Relaxed point defects in SiLiCa3S3 (I-43m)

Each is one defect in a periodic cell, named by the atoms that it adds and removes. Nearby atoms may have rearranged, and its site needn't be the most stable one. Unless it was free, the lattice is the bulk crystal's, which may come from another functional.

One S vacancy (Ca24Li8S23Si8), relaxed in r2SCAN:
63
Lattice="0 0 -11.2311 0 11.2311 0 11.2311 11.2311 -11.2311" pbc="T T T"
S 9.767 15.471 -20.992
Li 9.494 12.971 -20.72
Li 7.359 7.359 -18.577
S 7.093 9.856 -18.297
Ca 9.891 9.891 -18.295
S 9.856 18.324 -18.297
Ca 6.966 12.659 -18.191
S 9.766 12.692 -18.211
Ca 9.804 15.5 -18.19
Si 6.467 15.994 -17.689
Si 6.462 6.462 -15.979
Ca 6.965 9.781 -15.494
Ca 4.276 12.662 -15.495
Ca 9.781 18.196 -15.494
S 7.1 12.583 -15.382
Ca 9.894 12.573 -15.407
S 9.859 15.38 -15.379
Li 7.359 15.099 -15.102
Li 1.747 1.747 -12.968
Li 9.481 9.481 -12.948
S 1.467 4.248 -12.694
Ca 4.27 4.27 -12.66
Ca 6.964 6.964 -12.669
S 6.989 9.766 -12.696
S 4.248 12.698 -12.694
S 9.766 18.22 -12.696
S 4.148 7.084 -12.606
Ca 4.186 9.887 -12.575
Ca 7.054 12.573 -12.579
S 7.084 15.379 -12.606
Ca 9.887 15.417 -12.575
Si 10.372 12.072 -12.115
Si 0.848 0.848 -10.398
Si 10.374 10.374 -10.401
Ca 1.349 4.189 -9.882
S 4.152 4.152 -9.854
S 7.08 7.08 -9.854
Ca 7.044 9.881 -9.885
Ca 4.189 12.58 -9.882
Ca 9.881 18.275 -9.885
S 1.462 6.996 -9.763
Ca 4.267 6.964 -9.803
S 4.24 9.767 -9.761
S 6.996 12.693 -9.763
Ca 6.964 15.498 -9.803
Li 1.74 9.494 -9.489
Li 3.872 3.872 -7.355
S 1.375 4.152 -7.078
S 4.152 12.606 -7.078
Ca 1.348 1.348 -7.029
Ca 1.428 6.966 -6.96
S 1.461 9.766 -6.98
Ca 4.269 9.804 -6.959
Si 4.763 6.467 -6.458
Si 4.755 4.755 -4.76
Ca 1.431 4.276 -4.264
S 1.472 1.472 -4.232
S 1.352 7.1 -4.151
Ca 1.342 9.894 -4.176
S 4.149 9.859 -4.148
Li 3.868 7.359 -3.871
Ca 1.342 7.054 -1.347
Si 0.841 10.372 -0.884
